Relaxed surfaces of STe5Bi4 (R-3m)

Miller indices refer to the conventional cell with roughly a = 4.3 Å, c = 61.4 Å. A slab's termination, or an adsorbate's site, needn't be the most stable one. Unless it was free, the lattice is the bulk crystal's, which may come from another functional.

A (0001) slab (4 Bi, 1 S and 5 Te atoms), relaxed in r2SCAN+rVV10 with the first 4 atoms held:
10
Lattice="4.3235 0 0 -2.1617 3.7443 0 0 0 32.048" pbc="T T F"
Bi 0 0 12.375
Te 0 2.496 14.12
Te 2.162 1.248 17.186
Bi 0 0 18.93
Te 0 0 7.24
Bi 0 2.496 8.976
S 2.162 1.248 10.683
Te 0 2.496 20.998
Bi 2.162 1.248 23.072
Te 0 0 24.81

A (1 0 -1 10) slab (16 Bi, 4 S and 20 Te atoms), relaxed in r2SCAN+rVV10:
40
Lattice="4.3235 0 0 0 24.1326 0 0 0 24.7835" pbc="T T F"
Te 2.162 19.862 7.201
Te 0 8.154 7.329
Te 2.162 0.426 7.41
Bi 0 21.818 7.46
Bi 2.162 10.112 7.61
Bi 0 2.672 7.821
Te 2.162 4.963 7.78
S 0 12.533 7.867
Te 0 16.708 7.916
Bi 2.162 14.442 7.972
Te 0 21.957 10.426
Bi 2.162 24.117 10.475
Te 2.162 10.141 10.575
Bi 0 12.278 10.581
S 2.162 14.405 10.556
Te 0 2.438 10.739
Bi 2.162 5.028 10.7
Bi 0 16.699 10.82
Te 2.162 18.75 11.022
Te 0 7.055 11.138
Te 2.162 23.782 13.646
Te 0 12.088 13.761
Te 2.162 4.267 14.044
Bi 2.162 14.139 13.964
Bi 0 1.677 14.083
S 0 16.432 14.228
Bi 2.162 18.56 14.203
Te 0 20.696 14.209
Bi 0 6.72 14.308
Te 2.162 8.88 14.357
Bi 0 16.395 16.812
Te 2.162 14.129 16.868
S 2.162 18.305 16.917
Te 0 1.741 17.004
Bi 2.162 4.033 16.962
Bi 0 20.725 17.174
Bi 2.162 9.019 17.324
Te 0 6.279 17.373
Te 2.162 22.683 17.455
Te 0 10.975 17.583

A (10-17) slab (16 Bi, 4 S and 20 Te atoms), relaxed in r2SCAN+rVV10 with the first 15 atoms held:
40
Lattice="4.3235 0 0 -2.1617 22.4263 0 0 0 28.2989" pbc="T T F"
S 0 18.05 11.635
Bi 2.162 20.102 12.123
Te 0 3.08 12.547
Te 0 22.196 12.592
Bi 2.162 5.172 13.017
Te 0 7.567 13.36
Bi 2.162 9.961 13.702
Te 2.162 15.364 14.127
Te 0 12.053 14.172
Bi 0 17.457 14.597
S 2.162 19.509 15.084
Bi 0 21.561 15.571
Te 0 1.228 16.041
Te 2.162 4.538 15.996
Bi 0 6.631 16.466
Te 2.163 12.426 7.196
Bi 0.001 14.305 7.795
S 2.163 16.633 8.435
Bi 0 18.468 9.006
Te 2.162 1.453 9.062
Te 2.162 20.691 9.239
Bi 0.001 3.361 9.58
Te 2.162 6.002 9.889
Bi 0 8.148 10.464
Te 0 13.769 10.725
Te 2.162 10.426 10.802
Bi 2.163 15.85 11.089
Te 2.162 9.074 16.889
Bi 0 11.546 17.321
Te -0.001 16.813 17.465
Te 2.162 13.652 17.611
Bi 2.161 19.045 17.74
S -0.001 20.833 18.282
Bi -0.001 0.753 18.959
Te 0 6.234 19.394
Te 2.161 2.67 19.484
Bi 2.161 8.485 19.75
Te 0 10.707 20.339
Bi 2.162 13.417 20.578
Te 0 15.322 21.101

A (10-14) slab (12 Bi, 3 S and 15 Te atoms), relaxed in r2SCAN+rVV10:
30
Lattice="4.3235 0 0 0 21.2494 0 0 0 24.9728" pbc="T T F"
Te 0 4.629 6.934
Te 0 15.345 7.391
Bi 2.162 6.377 7.835
Bi 2.162 17.106 8.285
Te 0 8.965 8.745
S 0 19.293 9.28
Bi 2.162 11.046 9.743
Bi 2.162 21.202 9.873
Te 0 2.064 10.162
Te 0 13.048 10.598
Te 2.162 5.456 10.659
Te 2.162 16.194 11.119
Bi 0 7.445 11.454
Bi 0 18.213 11.743
Te 2.162 9.745 12.486
S 2.162 20.37 12.486
Bi 0 1.277 13.229
Bi 0 12.045 13.519
Te 2.162 3.296 13.854
Te 2.162 14.034 14.314
Te 0 6.442 14.375
Te 0 17.426 14.81
Bi 2.162 19.537 15.1
Bi 2.162 8.444 15.23
S 0 0.197 15.693
Te 0 10.525 16.228
Bi 2.162 2.384 16.688
Bi 2.162 13.113 17.138
Te 0 4.145 17.582
Te 0 14.861 18.038
